Relaxed point defects in Y2Ti2O7 (Fd-3m)

Each is one defect in a periodic cell, named by the atoms that it adds and removes. Nearby atoms may have rearranged, and its site needn't be the most stable one. Unless it was free, the lattice is the bulk crystal's, which may come from another functional.

One O vacancy (O55Ti16Y16, charge +2), loosely relaxed in r2SCAN+rVV10:
87
Lattice="0 10.0718 0 -10.0718 0 0 0 0 10.0718" pbc="T T T"
Y -10.054 0.009 0.002
Ti -2.476 2.517 0.002
Y -2.469 7.527 0.014
Ti -7.536 7.594 0.027
O -1.261 3.789 0.796
O -6.314 8.977 0.876
O -8.821 4.249 1.227
O -3.787 9.307 1.239
O -8.73 1.257 1.256
O -1.659 1.258 1.256
O -3.787 3.281 1.274
O -6.71 6.292 1.256
O -3.772 6.292 1.255
O -0.822 6.293 1.257
O -8.821 8.333 1.288
O -6.314 3.602 1.631
O -1.261 8.799 1.718
Y -10.054 2.51 2.507
Ti -7.542 5.002 2.49
Y -2.467 5.063 2.502
Ti -0.015 7.513 2.537
Y -5.028 7.566 2.515
Ti -2.479 10.07 2.522
Y -7.728 9.957 2.629
Ti -4.933 2.672 2.667
O -3.793 1.271 3.267
O -8.799 6.261 3.297
O -6.312 1.637 3.617
O -8.334 3.74 3.74
O -1.264 0.799 3.789
O -4.161 3.813 3.814
O -1.247 3.763 3.761
O -6.279 5.771 3.75
O -1.264 6.718 3.778
O -9.292 8.765 3.823
O -6.308 8.776 3.807
O -3.31 8.824 3.763
O -3.801 6.311 4.246
O -8.822 1.228 4.252
Y -5.028 0.001 5.013
Ti -7.539 2.489 4.997
Y -0.002 5.028 5.029
Ti -2.541 7.542 5.044
Y -2.466 2.507 5.064
Ti -5.064 5.076 5.078
Y -7.581 7.546 5.052
Ti -0.012 10.05 5.079
O -6.283 3.755 5.778
O -1.266 8.81 5.866
O -6.71 1.259 6.298
O -3.771 1.257 6.288
O -0.822 1.259 6.294
O -8.801 3.301 6.26
O -3.8 4.243 6.31
O -8.838 6.294 6.292
O -5.91 6.294 6.29
O -1.729 6.293 6.294
O -3.803 8.338 6.274
O -8.801 9.289 6.326
O -1.264 3.779 6.716
O -6.285 8.833 6.811
Y -2.469 0.014 7.524
Ti -0.01 2.538 7.511
Y -7.583 5.048 7.542
Ti -2.542 5.04 7.547
Ti -5.065 7.507 7.508
Ti -7.536 0.027 7.592
Y -5.027 2.516 7.568
Y -0.007 7.555 7.558
O -8.821 1.288 8.337
O -3.802 6.276 8.34
O -1.26 1.722 8.799
O -9.289 3.825 8.764
O -6.307 3.81 8.774
O -3.312 3.763 8.823
O -1.265 5.867 8.808
O -6.286 6.812 8.829
O -8.336 8.847 8.847
O -4.162 8.773 8.77
O -1.249 8.825 8.823
O -6.315 0.879 8.985
O -3.785 1.24 9.304
O -8.802 6.327 9.286
Ti -4.926 9.917 9.916
Y -7.725 2.631 9.958
Y -5.025 5.014 10.069
Ti -0.009 5.08 10.05

One Y vacancy (O56Ti16Y15, charge -3), loosely relaxed in r2SCAN+rVV10:
87
Lattice="0 10.0718 0 -10.0718 0 0 0 0 10.0718" pbc="T T T"
Ti -2.539 2.544 -0.001
Y -2.39 7.682 0.118
O -1.258 3.781 0.811
O -6.288 8.812 0.81
O -5.808 1.254 1.249
O -8.817 4.264 1.249
O -3.749 6.322 1.24
O -8.799 1.269 1.262
O -1.939 1.344 1.339
O -3.806 3.399 1.258
O -6.672 6.265 1.258
O -0.809 6.294 1.259
O -8.725 8.132 1.342
O -3.776 9.262 1.257
O -6.305 3.766 1.756
O -1.341 8.729 1.946
Y -0.105 2.398 2.393
Y -7.671 9.964 2.395
Ti -2.538 0.007 2.536
Ti -5.06 2.509 2.509
Ti -7.561 5.013 2.508
Y -2.528 5.035 2.526
Ti -10.064 7.533 2.535
Y -5.036 7.543 2.526
O -3.805 1.26 3.402
O -8.81 6.265 3.401
O -6.32 8.828 3.749
O -1.258 0.816 3.777
O -6.309 1.751 3.758
O -8.32 3.762 3.758
O -4.216 3.781 3.778
O -1.242 3.752 3.751
O -6.289 5.855 3.778
O -1.26 6.673 3.806
O -9.255 8.814 3.778
O -3.397 8.81 3.805
O -3.779 6.29 4.219
O -8.818 1.254 4.259
Ti -10.07 0.001 5.034
Ti -7.562 2.51 5.013
Y -2.527 2.526 5.034
Y -10.069 5.039 5.036
Ti -5.034 5.037 5.033
Y -7.545 7.545 5.035
Ti -2.506 7.564 5.05
Y -5.034 10.068 5.034
O -6.289 3.782 5.847
O -1.253 8.821 5.806
O -3.75 1.242 6.318
O -6.671 1.262 6.26
O -0.813 1.261 6.291
O -8.808 3.399 6.261
O -3.78 4.219 6.288
O -8.827 6.321 6.32
O -5.852 6.291 6.288
O -1.749 6.312 6.308
O -3.763 8.32 6.306
O -8.812 9.259 6.292
O -1.259 3.808 6.666
O -6.264 8.812 6.667
Y -5.032 2.53 7.539
Ti -0.003 2.543 7.531
Y -7.54 5.039 7.54
Ti -7.531 10.07 7.531
Ti -2.509 5.062 7.558
Ti -5.01 7.565 7.556
Y -2.393 0.115 7.675
Y -9.96 7.675 7.673
O -8.727 1.345 8.124
O -3.765 6.307 8.312
O -1.341 1.943 8.727
O -8.13 8.733 8.729
O -6.291 0.813 8.808
O -9.259 3.782 8.808
O -6.318 3.752 8.825
O -3.397 3.809 8.809
O -1.253 5.811 8.818
O -6.263 6.675 8.809
O -4.259 8.821 8.816
O -1.265 8.806 8.803
O -3.778 1.262 9.257
O -8.811 6.295 9.257
Y -7.675 2.395 9.949
Ti -5.032 0.001 10.068
Ti -10.07 5.038 10.068
Y -5.034 5.038 10.068
Ti -7.527 7.533 10.067

One Ti vacancy (O56Ti15Y16, charge -4), loosely relaxed in r2SCAN+rVV10:
87
Lattice="0 10.0718 0 -10.0718 0 0 0 0 10.0718" pbc="T T T"
Y -10.068 0.003 0.003
Ti -5.035 0 0
Ti -2.522 2.523 0
Y -5.034 5.037 0.001
Ti 0.001 5.036 -0.001
Ti -7.548 7.549 0
Y -7.53 2.54 0.055
O -1.257 3.771 0.803
O -6.299 8.813 0.803
O -3.796 3.323 1.213
O -6.748 6.275 1.213
O -3.775 6.294 1.223
O -8.816 1.255 1.255
O -5.855 1.261 1.263
O -1.703 1.263 1.263
O -8.809 4.216 1.263
O -0.804 6.3 1.258
O -8.807 8.367 1.263
O -3.77 9.267 1.258
O -6.271 3.799 1.748
O -1.261 8.809 1.7
Y -7.529 0.058 2.543
Y -10.014 2.543 2.541
Ti 0.001 7.548 2.525
Ti -2.522 10.071 2.524
Ti -4.967 2.617 2.617
Y -2.562 5.037 2.562
Ti -7.453 5.102 2.616
Y -5.033 7.506 2.559
O -3.795 1.212 3.321
O -8.859 6.275 3.321
O -4.019 3.708 3.709
O -6.363 6.052 3.709
O -1.256 0.805 3.771
O -6.269 1.748 3.802
O -8.322 3.801 3.801
O -1.222 3.775 3.776
O -1.211 6.749 3.797
O -9.266 8.814 3.771
O -6.296 8.847 3.775
O -3.321 8.861 3.797
O -3.707 6.365 4.019
O -8.808 1.263 4.216
Y -5.034 0 5.037
Ti 0.001 0 5.036
Y -2.563 2.561 5.037
Y 0.001 5.036 5.037
Y -7.512 7.506 5.038
Ti -2.616 7.455 4.97
Ti -7.454 2.617 5.103
O -1.262 8.809 5.858
O -6.363 3.708 6.054
O -6.749 1.212 6.276
O -3.776 1.223 6.295
O -0.803 1.258 6.3
O -8.859 3.321 6.275
O -8.847 6.294 6.295
O -1.749 6.27 6.271
O -3.801 8.323 6.27
O -8.814 9.268 6.301
O -3.707 4.021 6.363
O -6.05 6.364 6.363
O -1.211 3.797 6.751
O -6.274 8.861 6.751
Ti -7.547 0 7.548
Ti 0.001 2.523 7.548
Y -5.033 2.561 7.507
Y -7.509 5.037 7.51
Ti -2.617 4.969 7.455
Ti -5.103 7.454 7.456
Y -0.051 7.526 7.524
Y -2.545 10.02 7.527
O -3.798 6.273 8.323
O -8.809 1.262 8.371
O -6.3 0.806 8.815
O -1.263 1.702 8.809
O -9.265 3.771 8.814
O -6.295 3.775 8.849
O -1.261 5.858 8.809
O -8.368 8.809 8.809
O -4.213 8.81 8.809
O -1.253 8.817 8.817
O -3.323 3.797 8.859
O -6.274 6.748 8.859
O -3.771 1.258 9.27
O -8.813 6.301 9.269
Y -2.545 7.526 10.021

One Ti vacancy (O56Ti15Y16, charge -3, atomic moments summing to 0.9 μB), loosely relaxed in r2SCAN+rVV10:
87
Lattice="0 10.0718 0 -10.0718 0 0 0 0 10.0718" pbc="T T T"
Ti -5.035 0 0
Y -7.525 2.542 0.048
Ti -2.518 2.519 0
Y -5.032 5.036 0.002
Ti 0.001 5.036 -0.001
Ti -7.552 7.552 0
O -1.254 3.77 0.799
O -6.3 8.814 0.798
O -3.792 3.322 1.218
O -6.748 6.277 1.218
O -3.777 6.3 1.225
O -8.819 1.253 1.253
O -5.854 1.264 1.265
O -1.7 1.263 1.262
O -8.806 4.216 1.264
O -0.801 6.3 1.257
O -8.808 8.369 1.262
O -3.77 9.268 1.257
O -1.26 8.81 1.699
O -6.268 3.802 1.755
Ti -2.515 0.001 2.513
Y -7.522 0.054 2.541
Y -10.019 2.549 2.543
Y -2.558 5.03 2.547
Ti -10.07 7.555 2.514
Ti -4.973 2.607 2.608
Ti -7.464 5.095 2.607
Y -5.047 7.518 2.553
O -3.793 1.213 3.316
O -8.857 6.277 3.316
O -4.017 3.709 3.713
O -6.362 6.052 3.713
O -1.255 0.798 3.771
O -6.267 1.752 3.805
O -8.319 3.802 3.803
O -1.223 3.778 3.778
O -1.22 6.754 3.792
O -9.272 8.815 3.772
O -6.294 8.854 3.779
O -3.315 8.851 3.792
O -3.714 6.358 4.019
O -8.806 1.264 4.212
Ti -10.071 0.001 5.036
Y -5.032 0.001 5.039
Y -2.552 2.549 5.037
Y -10.069 5.036 5.039
Y -7.516 7.519 5.034
Ti -2.605 7.467 4.974
Ti -7.465 2.606 5.1
O -1.263 8.806 5.859
O -6.357 3.715 6.053
O -6.754 1.221 6.28
O -3.776 1.224 6.297
O -0.797 1.256 6.301
O -8.85 3.315 6.28
O -8.849 6.299 6.293
O -1.752 6.269 6.268
O -3.801 8.319 6.268
O -8.814 9.272 6.3
O -3.708 4.018 6.359
O -6.053 6.363 6.359
O -1.212 3.794 6.756
O -6.276 8.859 6.756
Y -5.029 2.557 7.523
Y -7.518 5.046 7.518
Ti -2.606 4.974 7.464
Ti -5.096 7.465 7.464
Y -0.052 7.523 7.531
Y -2.548 10.02 7.529
Ti 0 2.516 7.558
Ti -7.554 10.071 7.558
O -3.801 6.269 8.317
O -8.81 1.26 8.376
O -6.3 0.803 8.816
O -1.262 1.702 8.81
O -9.268 3.77 8.816
O -6.295 3.781 8.847
O -1.264 5.854 8.808
O -8.367 8.808 8.809
O -4.215 8.807 8.809
O -1.258 8.814 8.811
O -3.322 3.794 8.855
O -6.277 6.747 8.854
O -3.769 1.256 9.274
O -8.813 6.3 9.274
Y -2.54 7.528 10.022
Y -0.004 10.064 10.067

One interstitial O atom (O57Ti16Y16, charge -1, atomic moments summing to 0.9 μB), loosely relaxed in r2SCAN+rVV10:
89
Lattice="0 10.0718 0 -10.0718 0 0 0 0 10.0718" pbc="T T T"
Ti -5.053 0.029 0.03
Ti -2.537 2.517 0.015
Ti -10.046 5.024 0.023
Ti -7.548 7.527 0.022
Y -2.516 7.56 -0.001
O -1.261 3.776 0.806
O -6.295 8.809 0.806
O -0.796 6.299 1.248
O -8.818 8.346 1.249
O -3.77 9.273 1.245
O -8.815 1.255 1.253
O -5.831 1.271 1.268
O -1.727 1.253 1.25
O -3.798 3.322 1.273
O -8.799 4.235 1.268
O -6.754 6.274 1.272
O -3.775 6.296 1.253
O -6.302 3.768 1.45
O -1.256 8.813 1.718
Ti -2.544 0.022 2.522
Y -0.019 2.519 2.514
Y -2.494 5.033 2.511
Ti -10.051 7.535 2.519
Y -5.039 7.582 2.506
Y -7.551 10.048 2.516
Ti -5.14 2.627 2.618
Ti -7.451 4.932 2.617
O -3.796 1.272 3.305
O -8.796 6.275 3.306
O -1.26 0.813 3.771
O -6.299 1.463 3.767
O -8.611 3.773 3.767
O -6.284 3.791 3.775
O -3.957 3.77 3.775
O -1.259 3.775 3.772
O -6.299 6.118 3.773
O -1.26 6.742 3.771
O -9.258 8.812 3.771
O -6.295 8.812 3.774
O -3.33 8.808 3.77
O -8.798 1.273 4.234
O -3.797 6.272 4.232
Ti -7.445 2.623 4.929
Ti -5.136 4.938 4.94
Ti -10.047 0.024 5.026
Y -2.493 2.515 5.038
Y -0.015 5.03 5.027
Ti -2.538 7.534 5.028
Y -7.553 7.58 5.038
Y -5.041 10.056 5.026
O -1.261 8.81 5.82
O -6.297 3.776 6.099
O -6.756 1.273 6.271
O -3.775 1.255 6.294
O -0.796 1.251 6.299
O -8.8 3.315 6.272
O -3.794 4.239 6.273
O -8.818 6.298 6.294
O -5.834 6.278 6.271
O -1.727 6.299 6.296
O -3.773 8.345 6.294
O -8.821 9.274 6.297
O -1.262 3.776 6.737
O -6.295 8.811 6.737
Ti -7.551 0.019 7.529
Ti -10.045 2.523 7.523
Ti -2.536 5.028 7.532
Ti -5.04 7.539 7.536
Y -2.513 10.07 7.549
Y -5.042 2.516 7.568
Y -7.552 5.036 7.57
Y -0.002 7.565 7.551
O -8.82 1.253 8.344
O -3.772 6.298 8.344
O -6.295 0.811 8.807
O -1.262 1.731 8.811
O -9.259 3.778 8.807
O -6.295 3.776 8.807
O -3.331 3.775 8.808
O -1.26 5.835 8.806
O -6.296 6.742 8.806
O -8.341 8.812 8.809
O -4.234 8.811 8.803
O -1.26 8.814 8.81
O -3.773 1.25 9.276
O -8.821 6.301 9.276
Y -7.557 2.519 10.045
Y -5.039 5.03 10.051
Y -10.068 10.067 10.065

One interstitial Y atom (O56Ti16Y17, charge +3), loosely relaxed in r2SCAN+rVV10:
89
Lattice="0 10.0718 0 -10.0718 0 0 0 0 10.0718" pbc="T T T"
Y -7.503 2.569 0.116
Ti -2.601 2.639 0.082
Ti -7.432 7.47 0.083
O -1.265 3.886 0.715
O -6.184 8.805 0.718
O -0.668 6.423 1.13
O -3.649 9.402 1.131
O -3.705 6.367 1.189
O -5.868 1.181 1.261
O -8.807 1.263 1.289
O -1.721 1.394 1.298
O -3.859 3.465 1.341
O -8.89 4.203 1.26
O -6.605 6.211 1.339
O -8.677 8.349 1.298
O -1.165 8.906 1.638
O -6.486 3.585 1.962
Y -2.054 5.238 2.314
Y -4.832 8.014 2.317
Ti -2.393 0.06 2.488
Y -5.012 5.06 2.493
Ti -10.011 7.677 2.488
Ti -5.143 2.206 2.626
Y -0.036 2.44 2.592
Ti -7.866 4.927 2.625
Y -7.631 10.033 2.591
O -3.776 1.183 3.348
O -8.888 6.294 3.348
O -1.323 3.809 3.744
O -1.264 6.834 3.668
O -6.262 8.748 3.746
O -3.235 8.807 3.668
O -1.251 0.83 3.796
O -6.36 1.542 3.842
O -8.53 3.711 3.842
O -9.241 8.819 3.796
O -4.484 3.585 3.967
O -6.488 5.586 3.967
O -3.861 6.211 4.09
O -8.845 1.225 4.264
Ti -2.601 7.469 4.915
Y -2.636 2.567 4.984
Y -7.505 7.435 4.984
Ti -7.667 2.404 5.148
Y -0.039 4.964 5.111
Y -5.109 10.035 5.113
Ti -0.062 10.008 5.102
Ti -5.143 4.929 5.348
O -1.295 8.775 5.814
O -6.36 3.709 6.009
O -1.722 6.254 6.16
O -3.815 8.351 6.16
O -6.783 1.226 6.328
O -0.813 1.233 6.321
O -3.809 1.262 6.285
O -8.845 3.289 6.328
O -8.809 6.261 6.287
O -8.836 9.258 6.321
O -3.776 4.203 6.368
O -5.869 6.296 6.369
O -1.25 3.758 6.724
O -6.313 8.821 6.724
Y -2.468 0.055 7.497
Ti -2.394 5.065 7.494
Y -10.015 7.605 7.501
Ti -5.006 7.678 7.492
Y -5.105 2.439 7.588
Ti -0.063 2.453 7.616
Y -7.63 4.961 7.588
Ti -7.617 10.01 7.617
O -3.649 6.422 8.225
O -8.837 1.234 8.368
O -1.166 5.911 8.718
O -4.161 8.904 8.72
O -1.188 8.884 8.743
O -6.314 0.833 8.805
O -9.239 3.757 8.804
O -3.24 3.884 8.816
O -6.187 6.834 8.816
O -1.294 1.742 8.85
O -6.259 3.811 8.874
O -8.328 8.777 8.85
O -3.812 1.391 9.271
O -8.679 6.258 9.269
Y -4.833 5.238 9.612
Ti -5.006 0.061 9.947
Ti -10.01 5.065 9.946
Y -10.018 0.056 10.02
Y -2.412 7.658 9.966

One interstitial Y atom (O56Ti16Y17, charge +2, atomic moments summing to 0.9 μB), loosely relaxed in r2SCAN+rVV10:
89
Lattice="0 10.0718 0 -10.0718 0 0 0 0 10.0718" pbc="T T T"
Y -7.509 2.564 0.114
Ti -2.598 2.625 0.076
Ti -7.441 7.472 0.078
O -1.238 3.868 0.744
O -6.205 8.83 0.747
O -0.675 6.418 1.128
O -3.654 9.395 1.13
O -5.872 1.204 1.233
O -8.87 4.206 1.239
O -3.708 6.362 1.193
O -8.81 1.263 1.29
O -1.723 1.384 1.295
O -3.832 3.508 1.348
O -8.688 8.345 1.293
O -6.58 6.236 1.353
O -1.168 8.903 1.64
O -6.512 3.568 1.97
Y -2.073 5.223 2.302
Y -4.845 7.994 2.305
Ti -2.409 0.059 2.496
Y -5.026 5.042 2.505
Ti -10.015 7.667 2.492
Ti -5.119 2.241 2.6
Y -0.038 2.445 2.583
Ti -7.839 4.941 2.61
Y -7.619 10.037 2.578
O -3.764 1.186 3.363
O -8.889 6.299 3.358
O -1.325 3.809 3.746
O -1.276 6.825 3.662
O -6.262 8.746 3.744
O -3.248 8.797 3.665
O -1.246 0.826 3.792
O -6.358 1.541 3.836
O -8.539 3.713 3.837
O -9.241 8.821 3.79
O -4.473 3.585 3.998
O -6.491 5.596 3.994
O -3.865 6.213 4.1
O -8.848 1.22 4.256
Ti -2.611 7.459 4.91
Y -2.634 2.569 4.999
Y -7.502 7.44 4.997
Ti -7.661 2.399 5.103
Y -0.024 4.963 5.105
Ti -0.068 9.997 5.087
Y -5.109 10.052 5.099
Ti -5.143 4.927 5.354
O -1.296 8.77 5.815
O -6.358 3.712 6.023
O -1.719 6.254 6.16
O -3.813 8.357 6.163
O -6.786 1.229 6.321
O -0.814 1.228 6.314
O -3.812 1.262 6.293
O -8.84 3.285 6.319
O -8.806 6.258 6.291
O -8.84 9.253 6.315
O -3.777 4.207 6.384
O -5.866 6.293 6.385
O -1.249 3.755 6.718
O -6.314 8.821 6.717
Y -2.47 0.049 7.49
Ti -2.384 5.064 7.501
Y -10.013 7.598 7.497
Ti -5.004 7.689 7.501
Y -5.117 2.433 7.583
Ti -0.057 2.45 7.598
Y -7.639 4.947 7.58
Ti -7.618 10.011 7.601
O -3.642 6.429 8.224
O -8.839 1.231 8.362
O -1.159 5.914 8.719
O -4.158 8.912 8.719
O -1.191 8.878 8.748
O -6.319 0.826 8.793
O -1.292 1.736 8.841
O -9.245 3.752 8.793
O -3.232 3.895 8.824
O -6.173 6.847 8.828
O -8.333 8.778 8.844
O -6.257 3.814 8.885
O -3.826 1.4 9.274
O -8.67 6.246 9.273
Y -4.824 5.249 9.617
Y -10.016 0.063 10.019
Ti -5.026 0.067 9.963
Ti -10.007 5.045 9.958
Y -2.419 7.66 9.997

One interstitial Ti atom (O56Ti17Y16, charge +4), relaxed in r2SCAN+rVV10:
89
Lattice="0 10.0718 0 -10.0718 0 0 0 0 10.0718" pbc="T T T"
O -1.255 3.775 0.778
O -6.296 8.813 0.779
O -5.865 1.24 1.236
O -8.821 1.251 1.246
O -3.752 3.362 1.23
O -8.829 4.206 1.236
O -6.715 6.316 1.233
O -3.767 6.305 1.244
O -1.735 1.268 1.264
O -0.784 6.285 1.265
O -8.803 8.337 1.264
O -3.786 9.285 1.264
O -1.258 8.813 1.669
O -6.294 3.771 1.832
Ti -4.811 2.309 2.29
Ti -7.764 5.255 2.3
Y -0.04 2.49 2.488
Y -2.47 5.07 2.48
Y -5.004 7.598 2.483
Ti -0.043 7.595 2.506
Y -7.583 10.029 2.487
Ti -2.478 10.029 2.507
O -3.757 1.24 3.343
O -8.832 6.315 3.347
O -1.259 0.788 3.773
O -6.299 1.826 3.776
O -8.241 3.771 3.774
Ti -6.301 3.76 3.777
O -4.356 3.771 3.772
O -1.261 3.779 3.771
O -6.295 5.709 3.772
O -1.258 6.773 3.773
O -9.283 8.813 3.773
O -6.293 8.81 3.772
O -3.3 8.814 3.773
O -8.834 1.237 4.197
O -3.755 6.316 4.193
Ti -2.479 7.592 5.047
Ti -0.043 10.029 5.042
Y -2.478 2.492 5.06
Y -0.045 5.065 5.061
Y -7.584 7.602 5.063
Y -5.008 10.031 5.059
Ti -4.824 5.256 5.241
Ti -7.778 2.295 5.259
O -6.3 3.772 5.718
O -1.259 8.813 5.874
O -6.718 1.237 6.314
O -3.768 1.251 6.298
O -0.783 1.268 6.281
O -8.837 3.357 6.313
O -3.76 4.207 6.308
O -8.821 6.304 6.299
O -5.87 6.315 6.309
O -1.734 6.286 6.281
O -3.786 8.337 6.281
O -8.804 9.287 6.282
O -1.262 3.775 6.761
O -6.296 8.813 6.761
Y -5.007 2.488 7.594
Ti -0.044 2.509 7.592
Ti -2.479 5.043 7.592
Y -7.58 5.063 7.589
Ti -5.028 7.597 7.593
Y -0.007 7.558 7.558
Ti -7.564 10.028 7.595
Y -2.511 10.065 7.553
O -8.804 1.269 8.33
O -3.787 6.285 8.331
O -6.296 0.788 8.81
O -1.259 1.672 8.808
O -9.283 3.776 8.809
O -6.293 3.779 8.809
O -3.3 3.775 8.805
O -1.259 5.877 8.809
O -6.296 6.773 8.807
O -8.399 8.813 8.809
O -4.193 8.814 8.807
O -1.26 8.814 8.807
O -3.786 1.268 9.284
O -8.804 6.286 9.281
Y -7.584 2.491 10.024
Ti -2.476 2.501 10.026
Ti -0.041 5.043 10.028
Y -5.003 5.069 10.018
Ti -7.569 7.591 10.029
Ti -5.03 10.03 10.031
Y -2.511 7.563 10.061
Y -0.005 10.064 10.061

One interstitial Ti atom (O56Ti17Y16, charge +3, atomic moments summing to 0.9 μB), loosely relaxed in r2SCAN+rVV10:
89
Lattice="0 10.0718 0 -10.0718 0 0 0 0 10.0718" pbc="T T T"
O -1.257 3.78 0.78
O -6.291 8.814 0.78
O -5.857 1.247 1.228
O -3.757 3.373 1.234
O -8.823 4.215 1.227
O -6.7 6.314 1.235
O -3.761 6.312 1.24
O -8.819 1.251 1.251
O -1.73 1.271 1.26
O -0.789 6.286 1.263
O -8.801 8.342 1.26
O -3.785 9.28 1.263
O -1.256 8.816 1.665
O -6.325 3.746 1.865
Ti -4.83 2.338 2.308
Ti -7.734 5.241 2.31
Y -0.034 2.492 2.502
Y -2.469 5.073 2.476
Y -5.002 7.6 2.481
Ti -0.036 7.594 2.503
Y -7.578 10.037 2.502
Ti -2.478 10.034 2.504
O -3.749 1.246 3.333
O -8.824 6.323 3.336
O -1.27 0.788 3.772
O -6.285 1.736 3.764
O -4.385 3.746 3.803
O -8.333 3.787 3.763
O -1.281 3.776 3.771
O -6.323 5.684 3.801
O -1.257 6.77 3.768
O -9.284 8.801 3.772
O -6.291 8.796 3.771
O -3.301 8.814 3.767
Ti -6.381 3.688 3.862
O -8.853 1.219 4.164
O -3.757 6.313 4.179
Y -7.57 7.576 5.048
Ti -2.471 7.6 5.048
Ti -0.018 10.055 5.029
Y -2.505 2.497 5.053
Y -0.036 5.046 5.053
Y -5.021 10.039 5.057
Ti -7.746 2.325 5.226
Ti -4.833 5.241 5.213
O -6.285 3.787 5.814
O -1.257 8.814 5.864
O -6.681 1.219 6.331
O -3.773 1.253 6.298
O -0.794 1.269 6.28
O -8.853 3.391 6.33
O -3.749 4.216 6.302
O -8.819 6.302 6.297
O -5.858 6.323 6.302
O -1.728 6.289 6.279
O -3.782 8.34 6.279
O -8.803 9.276 6.279
O -1.271 3.777 6.761
O -6.295 8.802 6.761
Y -2.505 0.004 7.543
Y -5.023 2.492 7.584
Ti -0.017 2.521 7.564
Y -7.575 5.045 7.584
Ti -2.479 5.044 7.586
Ti -5.027 7.594 7.585
Y -0.002 7.57 7.552
Ti -7.552 10.056 7.565
O -8.802 1.27 8.34
O -3.785 6.287 8.337
O -6.295 0.787 8.819
O -1.257 1.685 8.805
O -9.284 3.777 8.819
O -6.292 3.778 8.829
O -3.301 3.781 8.806
O -1.255 5.88 8.806
O -6.291 6.77 8.806
O -8.386 8.815 8.806
O -4.19 8.816 8.805
O -1.257 8.822 8.8
O -3.783 1.271 9.279
O -8.801 6.288 9.276
Y -10.069 0.001 10.049
Ti -2.471 2.501 10.02
Ti -0.036 5.044 10.029
Y -4.998 5.074 10.018
Ti -7.57 7.6 10.02
Ti -5.028 10.035 10.029
Y -7.574 2.499 10.052
Y -2.504 7.569 10.053

O in place of one Y atom (O57Ti16Y15, charge +1), loosely relaxed in r2SCAN+rVV10:
88
Lattice="0 10.0718 0 -10.0718 0 0 0 0 10.0718" pbc="T T T"
O -0.867 0.825 0.018
Ti -2.765 2.769 0.003
Ti -10.047 5.013 0.017
Y -5.137 5.096 0.026
Ti -7.542 7.532 0.002
Y -2.416 7.61 0.088
O -1.289 3.677 0.842
O -6.285 8.813 0.793
O -1.702 1.158 1.032
O -5.84 1.267 1.219
O -8.832 1.307 1.291
O -3.847 3.401 1.281
O -8.835 4.289 1.293
O -0.839 6.228 1.298
O -6.692 6.289 1.274
O -3.77 6.3 1.259
O -8.749 8.124 1.33
O -3.747 9.307 1.25
O -6.315 3.782 1.761
O -1.356 8.694 1.921
Y -7.715 9.922 2.345
Ti -5.132 2.467 2.526
Ti -7.526 5.057 2.548
Y -5.071 7.514 2.534
Ti 0.001 7.513 2.532
Y -9.897 2.589 2.617
Y -2.527 5.055 2.584
Ti -2.573 9.917 2.674
O -3.77 1.27 3.236
O -8.823 6.276 3.427
O -1.261 0.85 3.714
O -6.36 8.832 3.706
O -6.317 1.699 3.767
O -8.31 3.774 3.786
O -4.251 3.751 3.792
O -1.238 3.792 3.83
O -6.286 5.868 3.786
O -1.272 6.687 3.816
O -9.295 8.837 3.768
O -3.426 8.792 3.828
O -3.774 6.278 4.225
O -8.847 1.304 4.327
Y -5.128 0.014 4.999
Ti -0.01 0.003 5.039
Ti -7.504 2.498 5.022
Ti -5.007 5.004 5.04
Y -7.554 7.567 5.034
Y -2.532 2.52 5.051
Y -0.005 5.123 5.064
Ti -2.501 7.493 5.065
O -1.301 8.831 5.761
O -6.287 3.773 5.856
O -3.81 1.231 6.261
O -6.696 1.27 6.262
O -8.801 3.426 6.262
O -3.76 4.249 6.296
O -5.871 6.282 6.301
O -1.692 6.3 6.311
O -3.769 8.295 6.301
O -8.834 9.282 6.298
O -0.861 1.247 6.368
O -8.825 6.359 6.356
O -6.272 8.822 6.648
O -1.291 3.746 6.85
Ti -9.927 2.562 7.408
Y -5.066 2.526 7.508
Y -7.503 5.082 7.536
Ti -5.053 7.518 7.543
Y -2.592 9.894 7.46
Ti -7.513 10.05 7.538
Ti -2.471 5.124 7.557
Y -9.934 7.695 7.724
O -8.704 1.337 8.148
O -3.764 6.331 8.327
O -8.133 8.729 8.735
O -6.241 0.825 8.779
O -9.342 3.714 8.843
O -6.327 3.759 8.823
O -3.423 3.854 8.81
O -6.282 6.676 8.817
O -4.298 8.837 8.787
O -1.32 8.811 8.782
O -1.268 5.828 8.858
O -1.168 1.658 9.069
O -3.69 1.291 9.246
O -8.812 6.263 9.278
Y -7.642 2.388 9.965
Ti -5.021 10.048 10.069
